Relaxed structures from a DFT study of these cases:
- a 2-atom Ni cluster on bare AlN(10-10)
- a single Ni adatom on bare AlN(10-10)
- a 3-atom Ni cluster on bare AlN(10-10)
- a 4-atom Ni cluster on bare AlN(10-10)
- a 5-atom Ni cluster on bare AlN(10-10)
- a 6-atom Ni cluster on bare AlN(10-10)

They can include metastable forms and reference structures, such as a clean host or a free molecule. Learned potentials proposed many of the starting structures, and made any amorphous part.

A slab (Al48N48Ni3, net moment 2 μB), relaxed in r2SCAN+rVV10 with the first 48 atoms held:
99
Lattice="10.556 0 0 -4.6852 8.7729 0 0 0 27.4" pbc="T T F"
N 8.3 0.931 2
N 0.482 2.393 2
N 3.22 3.856 2
N 5.958 5.318 2
N -1.861 6.78 2
N 0.877 8.242 2
Al 1.306 0.851 2.201
Al 4.044 2.313 2.201
Al 6.782 3.775 2.201
Al -1.037 5.237 2.201
Al 1.701 6.699 2.201
Al 4.439 8.161 2.201
Al 6.656 0.716 2.763
N 3.024 0.928 2.84
Al -1.162 2.178 2.763
N 5.762 2.39 2.84
Al 1.576 3.64 2.763
N -2.057 3.853 2.84
Al 4.313 5.102 2.763
N 0.681 5.315 2.84
Al -3.505 6.564 2.763
N 3.419 6.777 2.84
Al -0.767 8.026 2.763
N -4.399 8.239 2.84
N 6.92 0.221 4.64
N -0.898 1.683 4.64
N 1.84 3.146 4.64
N 4.577 4.608 4.64
N -3.241 6.07 4.64
N -0.503 7.532 4.64
Al -0.01 0.019 4.68
Al 2.728 1.482 4.68
Al 5.466 2.944 4.68
Al -2.352 4.406 4.68
Al 0.386 5.868 4.68
Al 3.124 7.33 4.68
Al 5.277 0.003 5.512
N 1.644 0.218 5.535
Al 8.015 1.465 5.512
N 4.381 1.681 5.535
Al 0.197 2.927 5.512
N 7.119 3.143 5.535
Al 2.935 4.389 5.512
N -0.699 4.605 5.535
Al 5.672 5.852 5.512
N 2.039 6.067 5.535
Al -2.146 7.314 5.512
N 4.776 7.529 5.535
Al 1.364 0.738 7.343
N 8.295 0.955 7.329
Al 4.105 2.202 7.343
N 0.472 2.414 7.317
Al 6.845 3.661 7.347
N 3.208 3.876 7.317
Al -0.976 5.12 7.341
N 5.94 5.335 7.329
Al 1.765 6.584 7.341
N -1.873 6.795 7.324
Al 4.499 8.046 7.346
N 0.871 8.261 7.324
Al 6.641 0.756 8.178
N 3.014 0.947 8.204
Al -1.165 2.214 8.199
N 5.75 2.417 8.218
Al 1.562 3.666 8.191
N -2.064 3.88 8.228
Al 4.284 5.124 8.199
N 0.668 5.339 8.218
Al 7.026 6.599 8.179
N 3.4 6.798 8.225
Al -0.787 8.064 8.168
N 6.141 8.263 8.217
N 6.938 0.201 10.023
N -0.877 1.665 10.028
N 1.855 3.117 9.974
N 4.578 4.58 10.031
Al 0.399 5.835 10.044
N 7.321 6.044 10.024
N -0.489 7.507 10.012
Al 2.743 1.453 10.071
Al 5.485 2.915 10.095
Al 8.2 4.363 10.083
Al 3.165 7.312 10.076
Al 5.876 8.761 10.095
Al 5.213 0.128 10.648
Al 7.967 1.583 10.671
Al 5.602 5.957 10.671
Al -2.212 7.434 10.651
N 1.654 0.205 10.845
N 4.385 1.666 10.845
Al 0.214 2.956 10.813
Al 2.901 4.386 10.816
N 2.051 6.064 10.849
N 7.129 3.121 10.867
N -0.705 4.595 10.859
N 4.789 7.508 10.867
Ni -0.028 4.339 12.613
Ni 1.922 5.429 12.619
Ni 1.635 3.746 14.037

A slab (Al48N48Ni3, net moment 2 μB), relaxed in r2SCAN+rVV10 with the first 48 atoms held:
99
Lattice="10.556 0 0 -4.6852 8.7729 0 0 0 27.4" pbc="T T F"
N 8.3 0.931 2
N 0.482 2.393 2
N 3.22 3.856 2
N 5.958 5.318 2
N -1.861 6.78 2
N 0.877 8.242 2
Al 1.306 0.851 2.201
Al 4.044 2.313 2.201
Al 6.782 3.775 2.201
Al -1.037 5.237 2.201
Al 1.701 6.699 2.201
Al 4.439 8.161 2.201
Al 6.656 0.716 2.763
N 3.024 0.928 2.84
Al -1.162 2.178 2.763
N 5.762 2.39 2.84
Al 1.576 3.64 2.763
N -2.057 3.853 2.84
Al 4.313 5.102 2.763
N 0.681 5.315 2.84
Al -3.505 6.564 2.763
N 3.419 6.777 2.84
Al -0.767 8.026 2.763
N -4.399 8.239 2.84
N 6.92 0.221 4.64
N -0.898 1.683 4.64
N 1.84 3.146 4.64
N 4.577 4.608 4.64
N -3.241 6.07 4.64
N -0.503 7.532 4.64
Al -0.01 0.019 4.68
Al 2.728 1.482 4.68
Al 5.466 2.944 4.68
Al -2.352 4.406 4.68
Al 0.386 5.868 4.68
Al 3.124 7.33 4.68
Al 5.277 0.003 5.512
N 1.644 0.218 5.535
Al 8.015 1.465 5.512
N 4.381 1.681 5.535
Al 0.197 2.927 5.512
N 7.119 3.143 5.535
Al 2.935 4.389 5.512
N -0.699 4.605 5.535
Al 5.672 5.852 5.512
N 2.039 6.067 5.535
Al -2.146 7.314 5.512
N 4.776 7.529 5.535
Al 1.367 0.735 7.349
N 8.298 0.951 7.323
Al 4.101 2.201 7.343
N 0.479 2.419 7.335
Al 6.843 3.665 7.343
N 3.207 3.875 7.31
Al -0.974 5.122 7.35
N 5.949 5.338 7.309
Al 1.758 6.581 7.338
N -1.88 6.796 7.335
Al 4.505 8.048 7.338
N 0.862 8.255 7.323
Al 6.638 0.75 8.162
N 3.008 0.954 8.226
Al -1.177 2.219 8.182
N 5.754 2.404 8.198
Al 1.582 3.676 8.211
N -2.07 3.88 8.225
Al 4.297 5.133 8.171
N 0.676 5.341 8.231
Al 7.017 6.578 8.212
N 3.403 6.805 8.207
Al -0.793 8.061 8.182
N 6.139 8.258 8.229
N 4.594 4.576 9.92
N 6.934 0.194 10.003
N -0.882 1.662 10.029
N 1.869 3.138 10.048
N 7.304 6.04 10.049
Al 3.14 7.299 10.025
N -0.494 7.506 10.03
Al 2.743 1.455 10.105
Al 5.48 2.92 10.054
Al -2.339 4.379 10.106
Al 0.381 5.822 10.078
Al -4.654 8.77 10.075
Al 5.216 0.125 10.655
Al 7.948 1.582 10.656
Al 0.153 3.044 10.672
Al -2.219 7.415 10.672
N 2.047 6.045 10.842
N 4.791 7.511 10.839
N 1.655 0.197 10.874
N 4.399 1.673 10.854
N 7.117 3.123 10.854
Al 2.996 4.404 10.867
N -0.688 4.583 10.875
Al 5.623 5.811 10.869
Ni 2.566 5.995 12.639
Ni 4.565 7.062 12.643
Ni 4.502 4.731 12.807

A slab (Al48N48Ni3, net moment 2 μB), relaxed in PBEsol with the first 48 atoms held:
99
Lattice="10.556 0 0 -4.6852 8.7729 0 0 0 27.4" pbc="T T F"
N 8.3 0.931 2
N 0.482 2.393 2
N 3.22 3.856 2
N 5.958 5.318 2
N -1.861 6.78 2
N 0.877 8.242 2
Al 1.306 0.851 2.201
Al 4.044 2.313 2.201
Al 6.782 3.775 2.201
Al -1.037 5.237 2.201
Al 1.701 6.699 2.201
Al 4.439 8.161 2.201
Al 6.656 0.716 2.763
N 3.024 0.928 2.84
Al -1.162 2.178 2.763
N 5.762 2.39 2.84
Al 1.576 3.64 2.763
N -2.057 3.853 2.84
Al 4.313 5.102 2.763
N 0.681 5.315 2.84
Al -3.505 6.564 2.763
N 3.419 6.777 2.84
Al -0.767 8.026 2.763
N -4.399 8.239 2.84
N 6.92 0.221 4.64
N -0.898 1.683 4.64
N 1.84 3.146 4.64
N 4.577 4.608 4.64
N -3.241 6.07 4.64
N -0.503 7.532 4.64
Al -0.01 0.019 4.68
Al 2.728 1.482 4.68
Al 5.466 2.944 4.68
Al -2.352 4.406 4.68
Al 0.386 5.868 4.68
Al 3.124 7.33 4.68
Al 5.277 0.003 5.512
N 1.644 0.218 5.535
Al 8.015 1.465 5.512
N 4.381 1.681 5.535
Al 0.197 2.927 5.512
N 7.119 3.143 5.535
Al 2.935 4.389 5.512
N -0.699 4.605 5.535
Al 5.672 5.852 5.512
N 2.039 6.067 5.535
Al -2.146 7.314 5.512
N 4.776 7.529 5.535
Al 1.367 0.74 7.346
N 8.303 0.96 7.338
Al 4.101 2.201 7.346
N 0.472 2.411 7.307
N 3.211 3.875 7.307
Al -0.982 5.117 7.349
N 5.932 5.331 7.338
Al 1.77 6.587 7.348
N -1.88 6.794 7.327
N 0.875 8.267 7.327
Al 6.841 3.655 7.36
Al 4.506 8.046 7.36
Al 6.653 0.746 8.193
N 3.024 0.927 8.236
Al -1.154 2.226 8.221
Al 1.544 3.699 8.163
N 8.482 3.88 8.241
Al 4.269 5.123 8.22
N 0.654 5.364 8.212
Al 7.028 6.583 8.194
N 3.406 6.807 8.24
Al -0.772 8.034 8.178
N 5.736 2.405 8.254
N -4.397 8.267 8.253
N 1.846 3.136 9.893
N 6.941 0.198 10.042
Al 2.72 1.487 10.035
N 7.323 6.034 10.041
N -0.489 7.505 10.029
N -0.862 1.682 10.053
Al 5.504 2.945 10.105
Al -2.303 4.351 10.127
N 4.561 4.577 10.053
Al 0.425 5.795 10.1
Al 3.14 7.262 10.125
Al 5.841 8.762 10.106
Al 5.245 0.071 10.692
Al 7.978 1.586 10.681
Al 5.594 5.952 10.682
Al -2.182 7.37 10.697
Al 0.243 3.01 10.897
N 7.129 3.124 10.91
Al 2.841 4.403 10.886
N -0.674 4.586 10.907
N 2.041 6.039 10.904
N 4.785 7.512 10.907
N 1.659 0.174 10.954
N 4.402 1.652 10.952
Ni 1.478 1.438 12.327
Ni 3.458 2.487 12.342
Ni 1.587 3.635 12.932

A slab (Al48N48Ni3, net moment 2 μB), relaxed in rev-vdW-DF2 with the first 48 atoms held:
99
Lattice="10.556 0 0 -4.6852 8.7729 0 0 0 27.4" pbc="T T F"
N 8.3 0.931 2
N 0.482 2.393 2
N 3.22 3.856 2
N 5.958 5.318 2
N -1.861 6.78 2
N 0.877 8.242 2
Al 1.306 0.851 2.201
Al 4.044 2.313 2.201
Al 6.782 3.775 2.201
Al -1.037 5.237 2.201
Al 1.701 6.699 2.201
Al 4.439 8.161 2.201
Al 6.656 0.716 2.763
N 3.024 0.928 2.84
Al -1.162 2.178 2.763
N 5.762 2.39 2.84
Al 1.576 3.64 2.763
N -2.057 3.853 2.84
Al 4.313 5.102 2.763
N 0.681 5.315 2.84
Al -3.505 6.564 2.763
N 3.419 6.777 2.84
Al -0.767 8.026 2.763
N -4.399 8.239 2.84
N 6.92 0.221 4.64
N -0.898 1.683 4.64
N 1.84 3.146 4.64
N 4.577 4.608 4.64
N -3.241 6.07 4.64
N -0.503 7.532 4.64
Al -0.01 0.019 4.68
Al 2.728 1.482 4.68
Al 5.466 2.944 4.68
Al -2.352 4.406 4.68
Al 0.386 5.868 4.68
Al 3.124 7.33 4.68
Al 5.277 0.003 5.512
N 1.644 0.218 5.535
Al 8.015 1.465 5.512
N 4.381 1.681 5.535
Al 0.197 2.927 5.512
N 7.119 3.143 5.535
Al 2.935 4.389 5.512
N -0.699 4.605 5.535
Al 5.672 5.852 5.512
N 2.039 6.067 5.535
Al -2.146 7.314 5.512
N 4.776 7.529 5.535
N 8.303 0.96 7.344
N 0.472 2.413 7.316
N 3.21 3.875 7.316
N 5.933 5.332 7.344
N -1.88 6.794 7.332
N 0.875 8.267 7.332
Al 1.366 0.74 7.351
Al 4.102 2.202 7.351
Al 6.841 3.656 7.365
Al -0.98 5.116 7.355
Al 1.77 6.585 7.355
Al 4.506 8.045 7.365
Al 6.653 0.745 8.205
N 3.023 0.929 8.243
Al -1.155 2.224 8.234
Al 1.546 3.694 8.185
Al 4.271 5.123 8.234
N 0.656 5.362 8.225
Al 7.029 6.583 8.206
Al -0.773 8.035 8.189
N 5.737 2.406 8.264
N 8.482 3.88 8.253
N 3.406 6.808 8.252
N -4.397 8.268 8.264
N 1.847 3.133 9.926
Al 2.723 1.483 10.045
N -0.49 7.506 10.044
N 6.941 0.199 10.059
N -0.861 1.681 10.072
Al 5.503 2.943 10.12
Al -2.305 4.352 10.144
N 4.561 4.576 10.073
Al 0.423 5.797 10.116
N 7.323 6.035 10.058
Al 3.141 7.265 10.142
Al 5.845 8.762 10.122
Al 5.249 0.062 10.728
Al 7.982 1.579 10.719
Al 5.597 5.945 10.72
Al -2.178 7.363 10.734
Al 0.24 3.008 10.933
N 7.129 3.12 10.927
Al 2.843 4.404 10.923
N -0.675 4.585 10.922
N 2.042 6.04 10.918
N 4.789 7.51 10.925
N 1.664 0.177 10.966
N 4.4 1.647 10.961
Ni 1.477 1.415 12.397
Ni 3.484 2.48 12.405
Ni 1.611 3.626 13.029

A slab (Al48N48Ni3, net moment 2 μB), relaxed in PBEsol with the first 48 atoms held:
99
Lattice="10.556 0 0 -4.6852 8.7729 0 0 0 27.4" pbc="T T F"
N 8.3 0.931 2
N 0.482 2.393 2
N 3.22 3.856 2
N 5.958 5.318 2
N -1.861 6.78 2
N 0.877 8.242 2
Al 1.306 0.851 2.201
Al 4.044 2.313 2.201
Al 6.782 3.775 2.201
Al -1.037 5.237 2.201
Al 1.701 6.699 2.201
Al 4.439 8.161 2.201
Al 6.656 0.716 2.763
N 3.024 0.928 2.84
Al -1.162 2.178 2.763
N 5.762 2.39 2.84
Al 1.576 3.64 2.763
N -2.057 3.853 2.84
Al 4.313 5.102 2.763
N 0.681 5.315 2.84
Al -3.505 6.564 2.763
N 3.419 6.777 2.84
Al -0.767 8.026 2.763
N -4.399 8.239 2.84
N 6.92 0.221 4.64
N -0.898 1.683 4.64
N 1.84 3.146 4.64
N 4.577 4.608 4.64
N -3.241 6.07 4.64
N -0.503 7.532 4.64
Al -0.01 0.019 4.68
Al 2.728 1.482 4.68
Al 5.466 2.944 4.68
Al -2.352 4.406 4.68
Al 0.386 5.868 4.68
Al 3.124 7.33 4.68
Al 5.277 0.003 5.512
N 1.644 0.218 5.535
Al 8.015 1.465 5.512
N 4.381 1.681 5.535
Al 0.197 2.927 5.512
N 7.119 3.143 5.535
Al 2.935 4.389 5.512
N -0.699 4.605 5.535
Al 5.672 5.852 5.512
N 2.039 6.067 5.535
Al -2.146 7.314 5.512
N 4.776 7.529 5.535
Al 1.365 0.738 7.348
N 8.298 0.959 7.34
Al 4.105 2.201 7.348
N 0.468 2.413 7.312
N 3.212 3.878 7.312
Al -0.98 5.119 7.344
N 5.936 5.335 7.339
Al 1.768 6.586 7.344
N -1.877 6.793 7.328
N 0.875 8.264 7.328
Al 6.844 3.659 7.356
Al 4.5 8.045 7.357
Al 6.644 0.756 8.195
N 3.018 0.94 8.21
Al -1.154 2.214 8.226
N 5.746 2.419 8.24
Al 1.558 3.672 8.174
N -2.063 3.881 8.246
Al 4.28 5.116 8.225
N 0.664 5.347 8.221
Al 7.024 6.598 8.194
N 3.398 6.798 8.247
Al -0.783 8.057 8.175
N -4.415 8.268 8.24
N 1.858 3.111 9.919
N 6.937 0.201 10.045
Al 0.406 5.83 10.047
N 7.322 6.045 10.043
N -0.487 7.505 10.022
Al 2.741 1.456 10.065
N -0.863 1.677 10.064
Al 5.482 2.917 10.119
Al 8.196 4.357 10.097
N 4.566 4.577 10.062
Al 3.168 7.307 10.099
Al -4.68 8.765 10.12
Al 5.207 0.131 10.669
Al 7.973 1.586 10.69
Al 5.596 5.957 10.69
Al -2.21 7.439 10.672
N 1.657 0.221 10.89
N 4.37 1.675 10.89
Al 0.275 2.936 10.891
N 7.124 3.126 10.909
Al 2.889 4.326 10.888
N -0.697 4.583 10.873
N 2.056 6.048 10.878
N 4.788 7.517 10.911
Ni -0.153 4.48 12.635
Ni 1.809 5.527 12.632
Ni 1.813 3.232 12.831

A slab (Al48N48Ni3, net moment 2 μB), relaxed in rev-vdW-DF2 with the first 48 atoms held:
99
Lattice="10.556 0 0 -4.6852 8.7729 0 0 0 27.4" pbc="T T F"
N 8.3 0.931 2
N 0.482 2.393 2
N 3.22 3.856 2
N 5.958 5.318 2
N -1.861 6.78 2
N 0.877 8.242 2
Al 1.306 0.851 2.201
Al 4.044 2.313 2.201
Al 6.782 3.775 2.201
Al -1.037 5.237 2.201
Al 1.701 6.699 2.201
Al 4.439 8.161 2.201
Al 6.656 0.716 2.763
N 3.024 0.928 2.84
Al -1.162 2.178 2.763
N 5.762 2.39 2.84
Al 1.576 3.64 2.763
N -2.057 3.853 2.84
Al 4.313 5.102 2.763
N 0.681 5.315 2.84
Al -3.505 6.564 2.763
N 3.419 6.777 2.84
Al -0.767 8.026 2.763
N -4.399 8.239 2.84
N 6.92 0.221 4.64
N -0.898 1.683 4.64
N 1.84 3.146 4.64
N 4.577 4.608 4.64
N -3.241 6.07 4.64
N -0.503 7.532 4.64
Al -0.01 0.019 4.68
Al 2.728 1.482 4.68
Al 5.466 2.944 4.68
Al -2.352 4.406 4.68
Al 0.386 5.868 4.68
Al 3.124 7.33 4.68
Al 5.277 0.003 5.512
N 1.644 0.218 5.535
Al 8.015 1.465 5.512
N 4.381 1.681 5.535
Al 0.197 2.927 5.512
N 7.119 3.143 5.535
Al 2.935 4.389 5.512
N -0.699 4.605 5.535
Al 5.672 5.852 5.512
N 2.039 6.067 5.535
Al -2.146 7.314 5.512
N 4.776 7.529 5.535
N 8.297 0.959 7.346
N 0.467 2.413 7.319
N 3.212 3.879 7.319
Al -0.98 5.118 7.349
N 5.937 5.336 7.345
Al 1.768 6.586 7.349
N -1.877 6.794 7.334
N 0.874 8.264 7.334
Al 1.364 0.737 7.354
Al 4.106 2.201 7.354
Al 6.844 3.659 7.362
Al 4.5 8.044 7.363
Al 6.643 0.756 8.207
N 3.016 0.942 8.222
Al -1.155 2.212 8.238
Al 1.56 3.669 8.19
Al 4.281 5.115 8.238
N 0.665 5.345 8.229
Al 7.025 6.598 8.208
Al -0.784 8.058 8.187
N 5.746 2.42 8.252
N -2.063 3.881 8.257
N 3.399 6.797 8.259
N -4.416 8.268 8.253
N 1.856 3.114 9.945
N -0.487 7.503 10.037
N 6.938 0.2 10.062
Al 2.742 1.455 10.084
N -0.863 1.678 10.085
Al 5.481 2.917 10.14
Al 8.199 4.357 10.113
N 4.564 4.577 10.084
Al 0.405 5.831 10.055
N 7.323 6.044 10.061
Al 3.167 7.306 10.116
Al -4.679 8.765 10.141
Al 5.212 0.12 10.706
Al 7.975 1.579 10.728
Al 5.601 5.949 10.728
Al -2.204 7.43 10.711
N 1.66 0.214 10.905
N 4.375 1.666 10.904
Al 0.273 2.939 10.923
N 7.127 3.124 10.927
Al 2.885 4.331 10.921
N -0.69 4.583 10.887
N 2.052 6.045 10.892
N 4.788 7.512 10.929
Ni -0.188 4.527 12.684
Ni 1.809 5.588 12.686
Ni 1.791 3.251 12.887

A slab (Al48N48Ni4, net moment 4 μB), relaxed in r2SCAN+rVV10 with the first 48 atoms held:
100
Lattice="10.556 0 0 -4.6852 8.7729 0 0 0 27.4" pbc="T T F"
N 8.3 0.931 2
N 0.482 2.393 2
N 3.22 3.856 2
N 5.958 5.318 2
N -1.861 6.78 2
N 0.877 8.242 2
Al 1.306 0.851 2.201
Al 4.044 2.313 2.201
Al 6.782 3.775 2.201
Al -1.037 5.237 2.201
Al 1.701 6.699 2.201
Al 4.439 8.161 2.201
Al 6.656 0.716 2.763
N 3.024 0.928 2.84
Al -1.162 2.178 2.763
N 5.762 2.39 2.84
Al 1.576 3.64 2.763
N -2.057 3.853 2.84
Al 4.313 5.102 2.763
N 0.681 5.315 2.84
Al -3.505 6.564 2.763
N 3.419 6.777 2.84
Al -0.767 8.026 2.763
N -4.399 8.239 2.84
N 6.92 0.221 4.64
N -0.898 1.683 4.64
N 1.84 3.146 4.64
N 4.577 4.608 4.64
N -3.241 6.07 4.64
N -0.503 7.532 4.64
Al -0.01 0.019 4.68
Al 2.728 1.482 4.68
Al 5.466 2.944 4.68
Al -2.352 4.406 4.68
Al 0.386 5.868 4.68
Al 3.124 7.33 4.68
Al 5.277 0.003 5.512
N 1.644 0.218 5.535
Al 8.015 1.465 5.512
N 4.381 1.681 5.535
Al 0.197 2.927 5.512
N 7.119 3.143 5.535
Al 2.935 4.389 5.512
N -0.699 4.605 5.535
Al 5.672 5.852 5.512
N 2.039 6.067 5.535
Al -2.146 7.314 5.512
N 4.776 7.529 5.535
Al 1.363 0.734 7.333
N 8.278 0.949 7.343
Al 4.113 2.201 7.335
N 0.465 2.407 7.322
Al 6.848 3.66 7.35
N 3.217 3.877 7.324
Al -0.982 5.129 7.338
N 5.956 5.342 7.333
Al 1.76 6.588 7.344
N -1.875 6.798 7.305
N 0.867 8.26 7.309
Al 4.499 8.047 7.351
Al 6.617 0.721 8.224
N 3.008 0.957 8.194
Al 9.372 2.206 8.186
N 5.751 2.408 8.223
Al 1.56 3.67 8.161
N -2.058 3.879 8.24
Al 4.3 5.145 8.185
N 0.666 5.32 8.206
Al -3.498 6.605 8.211
N 3.402 6.805 8.225
Al -0.788 8.057 8.17
N -4.407 8.27 8.228
N -0.496 7.506 9.909
Al 2.748 1.435 10.007
N -0.886 1.658 10.04
N 1.854 3.108 9.991
N 4.604 4.579 10.026
Al 0.419 5.871 10.037
N -3.213 6.063 10.031
N 6.89 0.18 10.078
Al 5.516 2.918 10.062
Al 8.197 4.382 10.096
Al 3.134 7.295 10.113
Al 5.865 8.736 10.078
Al 7.941 1.551 10.68
Al 0.171 3.003 10.69
Al 2.885 4.477 10.674
Al 5.633 5.965 10.668
N 1.661 0.181 10.843
N 4.402 1.661 10.806
N 2.049 6.016 10.839
N 7.139 3.113 10.873
N -0.668 4.576 10.916
Al -2.077 7.317 10.941
N 4.789 7.503 10.867
Al 0.496 8.737 10.9
Ni -0.991 5.734 12.399
Ni 2.103 0.485 12.642
Ni 4.064 1.552 12.644
Ni -0.735 7.947 12.965

A slab (Al48N48Ni4, net moment 4 μB), relaxed in r2SCAN+rVV10 with the first 48 atoms held:
100
Lattice="10.556 0 0 -4.6852 8.7729 0 0 0 27.4" pbc="T T F"
N 8.3 0.931 2
N 0.482 2.393 2
N 3.22 3.856 2
N 5.958 5.318 2
N -1.861 6.78 2
N 0.877 8.242 2
Al 1.306 0.851 2.201
Al 4.044 2.313 2.201
Al 6.782 3.775 2.201
Al -1.037 5.237 2.201
Al 1.701 6.699 2.201
Al 4.439 8.161 2.201
Al 6.656 0.716 2.763
N 3.024 0.928 2.84
Al -1.162 2.178 2.763
N 5.762 2.39 2.84
Al 1.576 3.64 2.763
N -2.057 3.853 2.84
Al 4.313 5.102 2.763
N 0.681 5.315 2.84
Al -3.505 6.564 2.763
N 3.419 6.777 2.84
Al -0.767 8.026 2.763
N -4.399 8.239 2.84
N 6.92 0.221 4.64
N -0.898 1.683 4.64
N 1.84 3.146 4.64
N 4.577 4.608 4.64
N -3.241 6.07 4.64
N -0.503 7.532 4.64
Al -0.01 0.019 4.68
Al 2.728 1.482 4.68
Al 5.466 2.944 4.68
Al -2.352 4.406 4.68
Al 0.386 5.868 4.68
Al 3.124 7.33 4.68
Al 5.277 0.003 5.512
N 1.644 0.218 5.535
Al 8.015 1.465 5.512
N 4.381 1.681 5.535
Al 0.197 2.927 5.512
N 7.119 3.143 5.535
Al 2.935 4.389 5.512
N -0.699 4.605 5.535
Al 5.672 5.852 5.512
N 2.039 6.067 5.535
Al -2.146 7.314 5.512
N 4.776 7.529 5.535
Al 1.364 0.737 7.342
N 8.312 0.962 7.332
Al 4.101 2.206 7.331
N 0.475 2.415 7.316
Al 6.843 3.666 7.342
N 3.208 3.874 7.297
N 5.946 5.337 7.314
Al 1.762 6.583 7.343
N -1.894 6.788 7.335
N 0.864 8.259 7.324
Al -0.986 5.117 7.353
Al 4.514 8.052 7.352
Al 6.661 0.729 8.164
N 3.025 0.932 8.215
Al -1.151 2.224 8.217
N 5.761 2.388 8.211
Al 1.554 3.699 8.177
Al 4.28 5.151 8.17
N 0.653 5.356 8.212
Al 7.008 6.575 8.229
N 3.401 6.821 8.204
Al -0.785 8.029 8.172
N 8.47 3.872 8.255
N -4.396 8.27 8.254
N 1.862 3.145 9.931
N 4.579 4.58 9.91
N 6.94 0.2 10.018
Al 2.728 1.492 10.006
Al 5.467 2.944 10.001
N -0.505 7.498 10.031
N -0.867 1.673 10.055
Al -2.295 4.393 10.122
Al 0.423 5.789 10.107
N 7.297 6.042 10.082
Al 3.164 7.258 10.09
Al 5.846 8.741 10.115
Al 5.241 0.067 10.646
Al 7.989 1.544 10.677
Al -2.209 7.394 10.695
Al 2.914 4.435 10.825
N 1.671 0.225 10.944
N 4.403 1.644 10.859
Al 0.248 2.994 10.886
N 7.117 3.106 10.932
N -0.664 4.551 10.884
Al 5.563 5.851 10.91
N 2.062 6.034 10.854
N 4.788 7.491 10.88
Ni 1.709 1.529 12.379
Ni 3.843 2.679 12.412
Ni 6.112 3.804 12.412
Ni 4.207 4.888 12.905

A slab (Al48N48Ni4), relaxed in r2SCAN+rVV10 with the first 48 atoms held:
100
Lattice="10.556 0 0 -4.6852 8.7729 0 0 0 27.4" pbc="T T F"
N 8.3 0.931 2
N 0.482 2.393 2
N 3.22 3.856 2
N 5.958 5.318 2
N -1.861 6.78 2
N 0.877 8.242 2
Al 1.306 0.851 2.201
Al 4.044 2.313 2.201
Al 6.782 3.775 2.201
Al -1.037 5.237 2.201
Al 1.701 6.699 2.201
Al 4.439 8.161 2.201
Al 6.656 0.716 2.763
N 3.024 0.928 2.84
Al -1.162 2.178 2.763
N 5.762 2.39 2.84
Al 1.576 3.64 2.763
N -2.057 3.853 2.84
Al 4.313 5.102 2.763
N 0.681 5.315 2.84
Al -3.505 6.564 2.763
N 3.419 6.777 2.84
Al -0.767 8.026 2.763
N -4.399 8.239 2.84
N 6.92 0.221 4.64
N -0.898 1.683 4.64
N 1.84 3.146 4.64
N 4.577 4.608 4.64
N -3.241 6.07 4.64
N -0.503 7.532 4.64
Al -0.01 0.019 4.68
Al 2.728 1.482 4.68
Al 5.466 2.944 4.68
Al -2.352 4.406 4.68
Al 0.386 5.868 4.68
Al 3.124 7.33 4.68
Al 5.277 0.003 5.512
N 1.644 0.218 5.535
Al 8.015 1.465 5.512
N 4.381 1.681 5.535
Al 0.197 2.927 5.512
N 7.119 3.143 5.535
Al 2.935 4.389 5.512
N -0.699 4.605 5.535
Al 5.672 5.852 5.512
N 2.039 6.067 5.535
Al -2.146 7.314 5.512
N 4.776 7.529 5.535
Al 1.381 0.747 7.322
N 8.278 0.946 7.318
N 0.482 2.42 7.318
Al 6.831 3.666 7.339
N 3.22 3.884 7.343
Al -0.973 5.135 7.339
N 5.942 5.332 7.303
N -1.864 6.8 7.303
Al 4.483 8.041 7.322
N 0.853 8.258 7.343
Al 4.103 2.194 7.365
Al 1.767 6.584 7.364
Al -1.185 2.22 8.139
N -4.411 8.261 8.133
Al 6.633 0.74 8.196
N 5.755 2.416 8.245
Al 1.568 3.672 8.196
N -2.067 3.872 8.204
Al 4.327 5.148 8.23
N 0.663 5.334 8.245
Al -3.519 6.591 8.163
Al -0.813 8.04 8.23
N 2.994 0.948 8.252
N 3.419 6.813 8.252
N -0.885 1.658 9.941
N -3.238 6.064 9.9
Al -4.672 8.75 9.899
N 6.937 0.186 10.046
N 1.859 3.112 10.046
Al -2.358 4.416 10.018
Al 2.734 1.413 10.134
Al 5.447 2.919 10.103
N 4.614 4.622 10.062
Al 0.417 5.87 10.103
Al 3.177 7.287 10.134
N -0.536 7.509 10.062
Al 5.204 0.095 10.684
Al 8.008 1.516 10.698
Al 0.159 2.961 10.698
Al 2.899 4.502 10.684
N 1.574 0.174 10.897
N 4.386 1.651 10.883
N 7.153 3.084 10.883
N -0.669 4.545 10.883
N 2.061 6.046 10.883
N 4.852 7.562 10.897
Al 5.768 5.902 10.986
Al -2.241 7.262 10.986
Ni -4.466 8.363 12.255
Ni 6.966 4.253 12.368
Ni -1.536 5.349 12.368
Ni -3.442 6.447 13.074
